Relaxed point defects in Mg5Bi2Te2 (I-42d)

Each is one defect in a periodic cell, named by the atoms that it adds and removes. Nearby atoms may have rearranged, and its site needn't be the most stable one. Unless it was free, the lattice is the bulk crystal's, which may come from another functional.

One interstitial H atom (Bi16HMg40Te16, charge -1), relaxed in r2SCAN+rVV10:
73
Lattice="-13.2192 0 0 0 -13.2192 0 -6.6096 -6.6096 13.1668" pbc="T T T"
Bi -9.873 -13.17 0.003
Bi -0.013 -9.761 0.01
Bi -13.105 -3.414 0.028
Te -6.549 -3.338 0.047
Bi -3.124 -0.07 0.04
Te -6.639 -9.653 0.102
H -6.421 -12.939 0.33
Mg -5.444 -1.101 1.313
Mg -7.735 -11.859 1.401
Mg -11.346 -8.161 1.545
Mg -11.601 -11.547 1.65
Mg -1.805 -4.997 1.551
Mg -4.929 -8.161 1.688
Mg -8.185 -4.922 1.667
Mg -1.499 -1.683 1.72
Mg -1.673 -11.454 1.798
Mg -11.413 -1.711 1.783
Bi -9.753 -9.971 3.234
Bi -13.176 -6.57 3.158
Bi -3.431 -3.196 3.233
Te -3.44 -9.894 3.305
Te -6.571 -6.547 3.29
Te -9.71 -3.284 3.333
Bi -13.156 -13.205 3.465
Te -6.597 -13.195 3.573
Mg -14.922 -8.295 4.807
Mg -11.458 -4.862 4.846
Mg -11.549 -8.284 4.88
Mg -8.114 -8.25 4.882
Mg -14.831 -4.87 4.872
Mg -5.064 -4.869 4.941
Mg -4.933 -11.511 5.029
Mg -8.227 -14.884 5.054
Mg -15.035 -14.771 5.051
Mg -11.338 -11.628 5.069
Bi -3.34 -6.543 6.543
Te -6.567 -16.46 6.65
Bi -13.164 -16.398 6.597
Bi -13.229 -9.987 6.562
Te -6.662 -9.951 6.566
Bi -9.811 -6.629 6.571
Te -9.807 -13.277 6.713
Te -3.376 -13.147 6.688
Mg -5.023 -8.319 8.09
Mg -14.857 -8.218 8.196
Mg -11.603 -5.029 8.212
Mg -8.285 -4.774 8.23
Mg -11.498 -14.775 8.345
Mg -4.963 -14.828 8.265
Mg -14.827 -11.686 8.267
Mg -8.211 -11.578 8.25
Mg -11.469 -8.368 8.307
Mg -14.936 -4.827 8.313
Bi -16.548 -9.949 9.844
Bi -6.587 -6.582 9.756
Te -16.482 -16.336 9.894
Te -13.171 -13.176 9.928
Te -6.614 -13.228 9.866
Te -9.887 -10.052 9.882
Bi -13.229 -6.635 9.938
Bi -10.134 -16.626 10.106
Mg -18.091 -18.026 11.426
Mg -8.343 -14.773 11.439
Mg -8.236 -8.407 11.412
Mg -14.815 -14.791 11.517
Mg -18.139 -11.724 11.504
Mg -11.565 -11.538 11.545
Mg -18.179 -8.196 11.528
Mg -8.192 -18.197 11.552
Mg -14.811 -8.375 11.621
Mg -11.971 -18.455 12.116
Te -9.98 -13.229 13.109
Te -16.365 -13.122 13.131

One interstitial H atom (Bi16HMg40Te16, atomic moments summing to 0.6 μB), loosely relaxed in r2SCAN+rVV10:
73
Lattice="-13.2192 0 0 0 -13.2192 0 -6.6096 -6.6096 13.1668" pbc="T T T"
Te -6.615 -9.696 0.038
Bi -13.067 -3.22 0.036
Te -6.532 -3.5 0.061
Mg -11.46 -8.246 1.488
Mg -1.68 -5.007 1.461
H -10.79 -13.417 1.556
Mg -11.628 -11.794 1.605
Mg -8.066 -11.509 1.585
Mg -4.958 -8.134 1.646
Mg -8.278 -5.008 1.638
Mg -1.875 -11.475 1.731
Mg -5.13 -1.693 1.666
Mg -1.646 -1.592 1.669
Mg -11.619 -1.689 2.089
Bi -13.18 -6.602 3.148
Bi -9.938 -10.022 3.236
Bi -3.35 -3.379 3.237
Te -6.635 -13.212 3.281
Te -3.508 -9.851 3.288
Te -6.66 -6.609 3.266
Te -9.725 -3.291 3.299
Bi -13.469 -13.118 3.535
Mg -8.159 -8.36 4.837
Mg -14.977 -8.316 4.816
Mg -11.423 -4.896 4.825
Mg -8.24 -14.814 4.937
Mg -5.008 -11.574 4.887
Mg -11.616 -8.276 4.909
Mg -14.793 -4.987 4.92
Mg -5.141 -4.937 4.905
Mg -15.121 -14.856 5.092
Mg -11.503 -11.677 5.068
Te -6.568 -16.391 6.527
Te -6.698 -10.041 6.5
Bi -9.807 -6.694 6.541
Bi -13.171 -16.455 6.566
Te -9.848 -13.266 6.631
Te -3.461 -13.143 6.607
Bi -13.258 -9.946 6.605
Bi -3.397 -6.536 6.563
Mg -5.084 -8.385 8.032
Mg -8.175 -4.836 8.058
Mg -5.044 -14.751 8.22
Mg -11.57 -14.745 8.247
Mg -14.883 -11.724 8.193
Mg -8.28 -11.586 8.227
Mg -14.898 -8.185 8.216
Mg -11.606 -5.09 8.178
Mg -11.486 -8.352 8.345
Mg -14.978 -4.815 8.333
Bi -6.638 -6.635 9.722
Bi -9.943 -16.543 9.836
Te -16.536 -16.242 9.798
Bi -16.593 -10.009 9.774
Te -13.215 -13.2 9.881
Te -6.672 -13.192 9.877
Te -9.913 -10.06 9.888
Bi -13.268 -6.6 10.008
Mg -18.151 -17.979 11.246
Mg -8.321 -8.369 11.427
Mg -8.289 -18.288 11.5
Mg -14.863 -14.795 11.5
Mg -8.275 -14.818 11.475
Mg -18.209 -11.672 11.517
Mg -11.545 -11.636 11.501
Mg -18.042 -8.101 11.484
Mg -11.698 -18.023 11.647
Mg -14.75 -8.625 11.561
Bi -16.045 -19.49 12.598
Te -9.924 -13.262 13.092
Te -16.479 -13.172 13.11
Bi -10.058 -6.675 13.145
Bi -6.654 -16.557 13.162

One interstitial H atom (Bi32HMg80Te32, charge +1), relaxed in r2SCAN+rVV10:
145
Lattice="6.6096 -6.6096 -13.1668 -6.6096 6.6096 -13.1668 13.2192 13.2192 0" pbc="T T T"
Mg 1.567 1.631 -24.696
Mg 11.583 11.595 -24.713
Bi 3.304 3.283 -23.052
Te 6.58 6.609 -23.068
Bi 9.891 9.888 -23.067
Bi 13.168 13.249 -22.902
Mg 5.077 4.938 -21.411
Mg 1.558 4.965 -21.375
Mg 11.642 8.24 -21.386
Mg 8.102 8.276 -21.429
Mg 11.408 11.61 -21.26
Mg 1.775 1.562 -21.239
Te 6.547 3.203 -19.811
Bi 9.826 6.67 -19.766
Te 6.644 10.009 -19.809
Bi 13.284 9.995 -19.755
Te 3.395 -0.049 -19.678
Bi -0.075 3.222 -19.735
Bi 3.342 6.524 -19.707
Te 9.796 13.245 -19.713
Mg 8.161 4.838 -18.247
Mg 5.035 8.379 -18.243
Mg 1.656 -1.515 -18.064
Mg 4.97 1.643 -18.098
Mg -1.688 5.026 -18.129
Mg 11.566 5.033 -18.123
Mg 1.586 8.171 -18.08
Mg 14.852 8.171 -18.125
Mg 8.218 11.584 -18.104
Mg 11.56 14.675 -18.106
Mg 11.486 8.384 -17.999
Mg 1.666 4.818 -17.94
Bi 6.595 6.602 -16.581
Bi 3.294 -3.294 -16.467
Te 6.601 0.011 -16.502
Bi 9.9 3.291 -16.469
Bi 3.284 9.909 -16.465
Te 9.903 10.084 -16.465
Te 6.579 13.201 -16.497
Bi 9.849 16.432 -16.544
Te 3.28 3.122 -16.443
Te 13.209 13.205 -16.41
Bi -0.127 6.619 -16.258
Bi 13.21 6.606 -16.344
Mg 4.949 -1.528 -14.879
Mg 8.275 1.517 -14.853
Mg 4.875 4.828 -14.925
Mg -4.908 5.053 -14.902
Mg 8.327 8.377 -14.928
Mg 1.662 1.559 -14.802
Mg -1.515 4.54 -14.758
Mg 8.242 5.032 -14.802
Mg 4.961 8.174 -14.801
Mg 18.146 8.172 -14.81
Mg 11.574 11.578 -14.814
Mg 4.915 11.689 -14.845
Mg 8.253 14.698 -14.849
Mg 11.64 4.831 -14.685
Mg 1.566 8.377 -14.662
Mg 14.749 8.401 -14.693
Bi -2.922 6.85 -13.442
Bi 6.541 -3.253 -13.162
Te 3.236 -0.103 -13.214
Te 10 0.054 -13.222
Bi 6.658 3.219 -13.178
Bi 3.212 6.542 -13.157
Bi 16.393 6.542 -13.178
Bi 9.986 6.661 -13.158
Bi 6.537 9.985 -13.177
Te 3.235 13.213 -13.225
Te 9.996 13.259 -13.229
Bi 6.712 16.525 -13.207
Te 0.101 3.117 -13.067
Te 13.25 3.201 -13.116
Te 13.151 10.013 -13.109
Te 0.009 10.093 -13.131
H -4.124 6.4 -11.978
Mg 8.381 -1.561 -11.662
Mg 4.837 1.552 -11.666
Mg 8.373 11.638 -11.663
Mg 4.888 14.804 -11.668
Mg 11.577 1.631 -11.52
Mg 1.516 4.934 -11.482
Mg 14.695 4.923 -11.477
Mg 5.032 4.961 -11.534
Mg 8.171 8.237 -11.537
Mg 11.697 8.272 -11.486
Mg 14.839 11.574 -11.522
Mg 1.665 11.657 -11.503
Mg 11.59 14.787 -11.518
Mg 8.377 4.875 -11.406
Mg 4.824 8.331 -11.404
Mg 18.003 8.327 -11.437
Mg -1.374 8.418 -11.425
Mg 8.23 17.964 -11.207
Bi 6.61 -0.01 -9.994
Bi 6.632 13.237 -9.999
Te -3.074 3.311 -9.869
Bi 3.289 3.29 -9.884
Te 10.071 3.29 -9.865
Te 3.128 9.929 -9.879
Bi 9.915 9.904 -9.883
Te 16.334 9.898 -9.872
Te 13.219 13.193 -9.903
Te 0.012 6.616 -9.836
Bi 6.597 6.601 -9.752
Te 13.196 6.597 -9.836
Mg 4.825 -1.734 -8.356
Mg 1.497 1.678 -8.283
Mg 8.376 1.715 -8.317
Mg 4.84 11.503 -8.348
Mg 11.693 11.526 -8.274
Mg 8.406 14.945 -8.337
Mg 5.031 1.635 -8.224
Mg -1.612 5.017 -8.202
Mg 11.571 4.973 -8.226
Mg 14.825 8.217 -8.238
Mg 1.635 8.255 -8.226
Mg 8.191 11.577 -8.22
Mg 4.823 5.037 -8.097
Mg 8.373 8.17 -8.099
Te 13.14 9.785 -6.653
Bi 3.204 0.052 -6.615
Te 0.061 3.418 -6.645
Bi 6.648 3.373 -6.559
Bi 6.551 9.842 -6.58
Bi 10.005 13.157 -6.591
Te 9.988 6.548 -6.531
Te 3.211 6.673 -6.542
Mg -1.574 1.802 -5.1
Mg 14.741 11.446 -5.135
Mg 1.623 5.02 -4.954
Mg 8.267 5.096 -4.894
Mg 4.934 8.133 -4.907
Mg 11.568 8.217 -4.941
Mg 4.827 1.778 -4.842
Mg 8.332 11.443 -4.825
Bi 13.202 13.224 -3.439
Te 3.305 3.521 -3.299
Te 6.612 6.632 -3.26
Te 9.92 9.744 -3.29
Mg 1.639 1.853 -1.845
Mg 11.479 11.472 -1.774
Mg 4.987 5.026 -1.648
Mg 8.235 8.251 -1.645
